Relaxed structures: Pnma YAlO3(001) on R-3c LaAlO3(11-20)

1 cell of YAlO3(001) on 1 of LaAlO3(11-20), with [100] along [1-10-1]; the film is strained by +2.7% and +0.6% in the plane and −1.1% along its normal. The learned potential PET-MAD placed the film on the substrate, for up to three pairs of terminations. DFT then relaxed up to 6 Å on each side of the interface, with the rest of the substrate held and the rest of the film rigid, and the same atoms of each slab alone.

The interface (28 Al, 14 La, 84 O and 14 Y atoms), relaxed in r2SCAN+rVV10:
140
Lattice="5.3394 0 0 -0.0204 7.5582 0 0 0 50.4" pbc="T T F"
O 1.689 0.021 7.157
O 3.636 3.759 7.159
La 2.665 1.893 8.143
O -0.015 5.668 8.053
La 2.654 5.67 8.098
O -0.003 1.89 8.185
Al 5.11 3.799 8.247
Al 0.199 7.539 8.247
O 1.404 3.832 9.312
O 3.905 7.505 9.307
O 4.12 3.844 9.736
O 1.188 7.489 9.735
O 2.665 1.889 10.744
Al 2.655 0.007 10.861
La 5.334 1.892 10.867
Al 2.674 3.772 10.862
La 5.323 5.67 10.88
O 2.656 5.67 10.967
O 4.045 0.082 12.155
O 1.286 3.697 12.157
O 1.388 0.105 12.265
O 3.943 3.671 12.264
O -0.015 5.669 13.389
Al 0 0 13.54
La 2.665 1.89 13.54
Al -0.01 3.779 13.54
La 2.654 5.669 13.54
O -0.005 1.89 13.69
O 3.919 3.885 14.802
O 1.39 7.452 14.802
O 1.249 3.885 14.952
O 4.06 7.452 14.952
O 2.665 1.89 16.064
Al 2.67 0 16.214
La -0.005 1.89 16.214
Al 2.659 3.779 16.214
La -0.015 5.669 16.214
O 2.654 5.669 16.365
O 1.26 0.106 17.477
O 4.07 3.673 17.477
O 3.929 0.106 17.627
O 1.4 3.673 17.627
O -0.015 5.669 18.739
Al 0 0 18.889
La 2.665 1.89 18.889
Al -0.01 3.779 18.889
La 2.654 5.669 18.889
O -0.005 1.89 19.04
O 3.927 3.892 20.16
O 1.349 7.443 20.202
O 1.258 3.899 20.3
O 4.019 7.439 20.258
O 2.649 1.89 21.375
Al 2.686 0.011 21.568
La 0.016 1.886 21.555
Al 2.66 3.768 21.569
La 5.306 5.671 21.563
O 2.659 5.668 21.74
O 4.075 3.609 22.832
O 1.352 0.153 22.945
O 4.038 0.176 22.886
O 1.388 3.621 22.998
O -0.003 5.668 24.003
La 2.721 1.888 24.211
La 2.571 5.673 24.23
Al 5.317 3.789 24.279
Al 5.299 7.549 24.28
O 0.009 1.89 24.588
O 3.861 4.029 25.448
O 3.871 7.3 25.473
O 1.186 7.304 25.739
O 1.177 4.036 25.76
O 2.589 1.891 26.563
Y 5.142 5.67 26.772
Al 2.727 0.003 26.912
Y 0.288 1.891 26.926
Al 2.713 3.777 26.91
O 2.82 5.668 27.284
O 4.281 0.35 27.963
O 4.276 3.435 27.953
O 1.595 0.316 28.385
O 1.59 3.462 28.391
O 0.138 5.668 28.994
Al 0.037 0 29.445
Y 2.987 1.89 29.353
Al 0.027 3.78 29.444
Y 2.401 5.668 29.521
O 5.261 1.891 29.879
O 3.795 4.125 30.492
O 3.788 7.213 30.495
O 1.127 4.127 30.948
O 1.12 7.213 30.947
O 2.584 1.89 31.569
Y 5.071 5.669 31.918
Al 2.706 0 31.998
Al 2.695 3.78 31.999
Y 0.32 1.891 32.079
O 2.807 5.669 32.428
O 4.272 0.344 33.048
O 4.264 3.437 33.048
O 1.603 0.344 33.505
O 1.595 3.437 33.505
O 0.137 5.669 34.125
Y 2.989 1.891 34.474
Al 0.036 0.001 34.555
Al 0.026 3.779 34.555
Y 2.401 5.669 34.636
O 5.254 1.89 34.985
O 3.796 4.124 35.604
O 3.788 7.216 35.605
O 1.126 4.123 36.063
O 1.119 7.216 36.06
O 2.584 1.89 36.681
Y 5.071 5.669 37.03
Al 2.706 0 37.111
Al 2.695 3.78 37.112
Y 0.32 1.891 37.192
O 2.807 5.669 37.541
O 4.278 0.365 38.143
O 4.241 3.443 38.192
O 1.576 3.397 38.571
O 1.62 0.334 38.665
O 0.124 5.715 39.203
Y 2.972 1.9 39.676
Al 0.02 3.792 39.657
Y 2.462 5.657 39.743
Al 0.01 7.546 39.656
O 5.278 1.866 40.133
O 3.777 7.271 40.652
O 3.867 4.028 40.843
O 1.201 4.268 40.929
O 1.165 7.223 41.415
O 2.573 1.93 42.051
Al 2.31 3.814 42.239
Al 2.874 7.379 42.225
Y 0.154 1.687 42.352
Y 5.142 5.495 42.376
O 2.844 5.518 42.669
O 4.368 0.053 43.219
O 0.746 3.629 43.268

The strained slab of Pnma YAlO3(001) alone (14 Al, 42 O and 14 Y atoms), relaxed in r2SCAN+rVV10:
70
Lattice="5.3394 0 0 -0.0204 7.5582 0 0 0 30.72" pbc="T T F"
O 4.656 3.936 6.66
O 1.028 7.521 6.697
O 2.55 2.051 7.234
Y 0.259 2.065 7.541
Y 5.249 5.884 7.556
Al 2.517 0.186 7.689
Al 3.097 3.749 7.672
O 2.811 5.627 7.86
O 4.222 0.331 8.486
O 4.184 3.29 8.991
O 1.524 3.529 9.068
O 1.612 0.296 9.257
O 0.111 5.698 9.772
Y 2.924 1.907 10.181
Y 2.418 5.654 10.233
Al 0.041 0.014 10.257
Al 0.032 3.767 10.253
O 5.269 1.845 10.702
O 3.769 7.228 11.239
O 3.811 4.16 11.337
O 1.147 4.116 11.714
O 1.115 7.194 11.761
O 2.583 1.891 12.374
Y 5.07 5.67 12.723
Al 2.705 0.001 12.803
Al 2.694 3.78 12.804
Y 0.319 1.891 12.884
O 2.806 5.67 13.233
O 4.271 0.344 13.853
O 4.263 3.438 13.854
O 1.601 0.345 14.31
O 1.594 3.437 14.31
O 0.136 5.67 14.93
Y 2.988 1.891 15.279
Al 0.035 0.002 15.36
Al 0.025 3.78 15.36
Y 2.4 5.67 15.441
O 5.253 1.891 15.79
O 3.795 4.124 16.409
O 3.787 7.216 16.41
O 1.125 4.123 16.868
O 1.118 7.217 16.865
O 2.583 1.891 17.487
Y 5.07 5.67 17.836
Al 2.705 0.001 17.916
Al 2.694 3.78 17.917
Y 0.319 1.891 17.997
O 2.806 5.67 18.346
O 4.277 0.366 18.948
O 4.24 3.443 18.997
O 1.575 3.397 19.376
O 1.619 0.335 19.471
O 0.123 5.716 20.008
Y 2.971 1.901 20.481
Al 0.019 3.793 20.462
Y 2.461 5.658 20.549
Al 0.009 7.547 20.462
O 5.277 1.867 20.939
O 3.776 7.272 21.457
O 3.866 4.029 21.648
O 1.2 4.268 21.734
O 1.164 7.224 22.221
O 2.572 1.931 22.857
Al 2.308 3.814 23.044
Al 2.873 7.379 23.03
Y 0.153 1.688 23.157
Y 5.141 5.496 23.181
O 2.843 5.519 23.475
O 4.367 0.054 24.024
O 0.745 3.63 24.073

The interface (28 Al, 14 La, 84 O and 14 Y atoms), relaxed in r2SCAN+rVV10:
140
Lattice="5.3394 0 0 -0.0204 7.5582 0 0 0 50.4" pbc="T T F"
O 1.657 0.021 7.235
O 1.631 3.772 7.28
O 5.159 5.679 8.082
La 2.603 1.896 8.223
O 5.227 1.883 8.249
La 2.596 5.682 8.204
Al 0.139 3.81 8.35
Al 0.149 7.535 8.327
O 3.912 3.824 9.432
O 3.961 7.517 9.511
O 1.189 3.871 9.821
O 1.243 7.45 9.752
O 2.647 1.891 10.823
Al 2.665 0.006 10.947
Al 2.667 3.773 10.946
La 5.32 1.877 10.951
La 5.282 5.689 10.975
O 2.71 5.666 11.066
O 4.091 3.672 12.19
O 1.333 0.093 12.301
O 3.996 0.099 12.295
O 1.436 3.693 12.41
O -0.015 5.669 13.474
Al 0 0 13.625
La 2.665 1.89 13.625
Al -0.01 3.779 13.625
La 2.654 5.669 13.625
O -0.005 1.89 13.775
O 3.919 3.885 14.887
O 1.39 7.452 14.887
O 1.249 3.885 15.037
O 4.06 7.452 15.037
O 2.665 1.89 16.149
Al 2.67 0 16.3
La -0.005 1.89 16.3
Al 2.659 3.779 16.3
La -0.015 5.669 16.3
O 2.654 5.669 16.45
O 1.26 0.106 17.562
O 4.07 3.673 17.562
O 3.929 0.106 17.712
O 1.4 3.673 17.712
O -0.015 5.669 18.824
Al 0 0 18.974
La 2.665 1.89 18.974
Al -0.01 3.779 18.974
La 2.654 5.669 18.974
O -0.005 1.89 19.125
O 1.383 7.445 20.245
O 1.289 3.898 20.345
O 3.959 3.895 20.286
O 4.051 7.438 20.386
O 2.682 1.89 21.46
La 5.312 1.895 21.641
La 0.002 5.668 21.648
Al 2.67 0.011 21.654
Al 2.643 3.769 21.653
O 2.65 5.669 21.826
O 1.254 0.172 22.917
O 1.293 3.603 22.972
O 3.979 3.627 23.03
O 3.942 0.158 23.083
O 5.314 5.669 24.087
La 2.608 1.891 24.296
La 2.738 5.664 24.315
Al 0.011 3.789 24.365
Al -0.008 7.549 24.364
O 5.322 1.89 24.674
O 1.449 7.308 25.532
O 1.438 4.037 25.559
O 4.124 4.034 25.825
O 4.133 7.301 25.846
O 2.741 1.89 26.647
Y 0.168 5.671 26.858
Al 2.617 0.003 26.995
Y 5.042 1.891 27.011
Al 2.603 3.777 26.998
O 2.491 5.671 27.37
O 1.053 0.345 28.039
O 1.05 3.429 28.05
O 3.74 0.318 28.476
O 3.737 3.464 28.469
O 5.171 5.67 29.079
Y 2.343 1.89 29.438
Al 5.302 0 29.529
Al 5.294 3.78 29.53
Y 2.908 5.671 29.607
O 0.07 1.889 29.965
O 1.522 4.126 30.58
O 1.514 7.214 30.578
O 4.189 4.126 31.031
O 4.183 7.211 31.034
O 2.746 1.89 31.654
Y 0.238 5.669 32.003
Al 2.634 0.001 32.084
Al 2.624 3.78 32.083
Y 5.01 1.89 32.164
O 2.503 5.67 32.513
O 1.065 0.344 33.133
O 1.057 3.437 33.133
O 3.735 0.344 33.59
O 3.727 3.436 33.59
O 5.172 5.67 34.21
Al 5.304 0.001 34.64
Y 2.34 1.89 34.559
Al 5.294 3.779 34.64
Y 2.908 5.67 34.721
O 0.076 1.89 35.07
O 1.521 4.123 35.69
O 1.513 7.215 35.689
O 4.19 4.123 36.145
O 4.184 7.216 36.148
O 2.746 1.89 36.767
Y 0.238 5.669 37.115
Al 2.634 0.001 37.197
Al 2.624 3.78 37.196
Y 5.01 1.89 37.277
O 2.503 5.67 37.626
O 1.05 0.35 38.211
O 1.042 3.43 38.212
O 3.742 0.354 38.706
O 3.734 3.427 38.705
O 5.148 5.67 39.335
Y 2.36 1.891 39.673
Al 5.3 0.004 39.753
Al 5.289 3.777 39.753
Y 2.933 5.671 39.867
O 0.111 1.891 40.188
O 1.549 4.065 40.672
O 1.543 7.278 40.671
O 4.181 4.076 41.323
O 4.177 7.266 41.326
O 2.857 1.89 42.103
Al 2.489 3.819 42.209
Al 2.479 7.52 42.211
Y 5.229 1.881 42.395
Y 0.248 5.665 42.38
O 2.557 5.67 42.571
O 0.96 0.143 43.189
O 0.948 3.632 43.185

The strained slab of Pnma YAlO3(001) alone (14 Al, 42 O and 14 Y atoms), relaxed in r2SCAN+rVV10:
70
Lattice="5.3394 0 0 -0.0204 7.5582 0 0 0 30.24" pbc="T T F"
O 4.29 3.93 6.579
O 4.281 7.418 6.578
O 2.693 1.892 7.189
Y 5 1.895 7.369
Y 0.019 5.676 7.36
Al 2.771 0.039 7.556
Al 2.761 3.745 7.556
O 2.392 5.672 7.665
O 1.069 0.296 8.425
O 1.063 3.487 8.426
O 3.702 0.281 9.092
O 3.695 3.502 9.091
O 5.142 5.671 9.566
Y 2.313 1.891 9.902
Al 5.298 3.786 10.004
Al 5.287 7.557 10.005
Y 2.895 5.671 10.096
O 0.094 1.892 10.412
O 1.515 4.127 11.046
O 1.508 7.215 11.045
O 4.204 4.133 11.541
O 4.197 7.21 11.542
O 2.745 1.892 12.134
Y 0.238 5.671 12.483
Al 2.634 0.002 12.565
Y 5.009 1.891 12.645
Al 2.623 3.782 12.564
O 2.502 5.671 12.994
O 1.065 0.345 13.614
O 1.057 3.439 13.614
O 3.734 0.346 14.071
O 3.727 3.438 14.071
O 5.171 5.671 14.691
Y 2.34 1.892 15.04
Al 5.303 0.003 15.121
Al 5.293 3.781 15.121
Y 2.907 5.671 15.202
O 0.076 1.892 15.551
O 1.52 4.125 16.171
O 1.513 7.217 16.17
O 4.189 4.124 16.626
O 4.183 7.218 16.629
O 2.745 1.892 17.247
Y 0.238 5.671 17.596
Al 2.634 0.002 17.677
Al 2.623 3.782 17.677
Y 5.009 1.891 17.758
O 2.502 5.671 18.107
O 1.05 0.352 18.692
O 1.042 3.432 18.693
O 3.741 0.356 19.187
O 3.734 3.429 19.186
O 5.147 5.672 19.816
Al 5.3 0.006 20.234
Y 2.36 1.892 20.154
Al 5.288 3.779 20.234
Y 2.932 5.673 20.348
O 0.11 1.892 20.669
O 1.549 4.066 21.153
O 1.543 7.28 21.152
O 4.181 4.078 21.803
O 4.176 7.268 21.807
O 2.857 1.891 22.584
Al 2.488 3.821 22.69
Al 2.478 7.522 22.692
Y 5.228 1.883 22.876
Y 0.247 5.667 22.861
O 2.556 5.672 23.051
O 0.96 0.144 23.669
O 0.948 3.634 23.666

The interface (28 Al, 14 La, 84 O and 14 Y atoms), relaxed in r2SCAN+rVV10:
140
Lattice="5.3394 0 0 -0.0204 7.5582 0 0 0 50.4" pbc="T T F"
O 3.661 0.018 7.172
O 1.663 3.761 7.168
La 2.662 1.891 8.136
O -0.013 5.671 8.075
La 2.653 5.672 8.095
O -0.005 1.888 8.2
Al 0.2 3.797 8.261
Al 5.107 7.542 8.263
O 3.891 3.825 9.272
O 1.415 7.513 9.281
O 1.177 3.83 9.771
O 4.129 7.504 9.772
O 2.667 1.89 10.755
Al 2.667 0.007 10.859
La -0.005 1.89 10.862
Al 2.662 3.771 10.858
La -0.015 5.671 10.882
O 2.654 5.668 10.95
O 1.22 0.08 12.075
O 4.11 3.7 12.073
O 3.873 0.086 12.341
O 1.455 3.691 12.341
O -0.015 5.669 13.386
Al 0 0 13.536
La 2.665 1.89 13.536
Al -0.01 3.779 13.536
La 2.654 5.669 13.536
O -0.005 1.89 13.687
O 3.919 3.885 14.799
O 1.39 7.452 14.799
O 1.249 3.885 14.949
O 4.06 7.452 14.949
O 2.665 1.89 16.061
Al 2.67 0 16.211
La -0.005 1.89 16.211
Al 2.659 3.779 16.211
La -0.015 5.669 16.211
O 2.654 5.669 16.361
O 1.26 0.106 17.473
O 4.07 3.673 17.473
O 3.929 0.106 17.624
O 1.4 3.673 17.624
O -0.015 5.669 18.735
Al 0 0 18.886
La 2.665 1.89 18.886
Al -0.01 3.779 18.886
La 2.654 5.669 18.886
O -0.005 1.89 19.036
O 3.917 3.819 20.142
O 1.356 7.521 20.186
O 1.247 3.819 20.3
O 4.028 7.511 20.256
O 2.643 5.667 21.512
O 2.664 1.889 21.591
La 5.321 1.889 21.559
Al 2.659 3.816 21.56
La 0.001 5.676 21.563
Al 2.667 7.52 21.559
O 4.083 3.882 22.819
O 1.327 7.462 22.938
O 4.016 7.455 22.884
O 1.396 3.876 23
O 0.012 1.891 24.051
La 2.591 1.882 24.208
La 2.712 5.668 24.198
Al 5.319 0.026 24.277
Al 5.321 3.755 24.275
O -0.002 5.669 24.528
O 3.855 3.546 25.435
O 3.883 0.243 25.467
O 1.2 0.238 25.74
O 1.172 3.54 25.762
O 2.576 5.669 26.558
Y 5.15 1.89 26.761
Al 2.71 3.786 26.902
Y 0.277 5.669 26.911
Al 2.705 7.551 26.906
O 2.827 1.891 27.268
O 4.275 4.123 27.946
O 4.264 7.208 27.956
O 1.589 4.095 28.385
O 1.577 7.243 28.38
O 0.15 1.889 28.983
Y 2.977 5.669 29.346
Al 0.037 0 29.438
Al 0.028 3.779 29.436
Y 2.412 1.89 29.512
O 5.248 5.668 29.872
O 3.805 0.346 30.485
O 3.798 3.434 30.484
O 1.136 0.347 30.939
O 1.129 3.43 30.939
O 2.573 5.669 31.561
Y 5.081 1.889 31.91
Al 2.705 0 31.991
Al 2.695 3.779 31.99
Y 0.309 5.669 32.071
O 2.816 1.889 32.42
O 4.262 4.122 33.04
O 4.254 7.215 33.041
O 1.592 4.122 33.497
O 1.584 7.215 33.497
O 0.147 1.889 34.117
Al 0.035 -0.001 34.547
Al 0.025 3.779 34.547
Y 2.979 5.669 34.466
Y 2.411 1.889 34.628
O 5.243 5.669 34.977
O 3.806 0.344 35.596
O 3.798 3.436 35.597
O 1.135 0.343 36.055
O 1.129 3.436 36.052
O 2.573 5.669 36.674
Y 5.081 1.889 37.023
Al 2.705 0 37.104
Al 2.695 3.779 37.103
Y 0.309 5.669 37.184
O 2.816 1.889 37.533
O 4.268 4.144 38.135
O 4.23 7.221 38.184
O 1.566 7.175 38.563
O 1.609 4.112 38.658
O 0.134 1.935 39.195
Al 0.03 0.013 39.649
Al 0.02 3.766 39.649
Y 2.471 1.878 39.735
Y 2.962 5.678 39.668
O 5.268 5.645 40.125
O 3.786 3.491 40.644
O 3.876 0.248 40.835
O 1.211 0.488 40.921
O 1.175 3.444 41.407
O 2.562 5.709 42.043
Al 2.319 0.034 42.231
Al 2.883 3.599 42.217
Y 0.144 5.465 42.344
Y 5.152 1.716 42.368
O 2.854 1.738 42.662
O 4.357 3.832 43.211
O 0.735 7.407 43.26
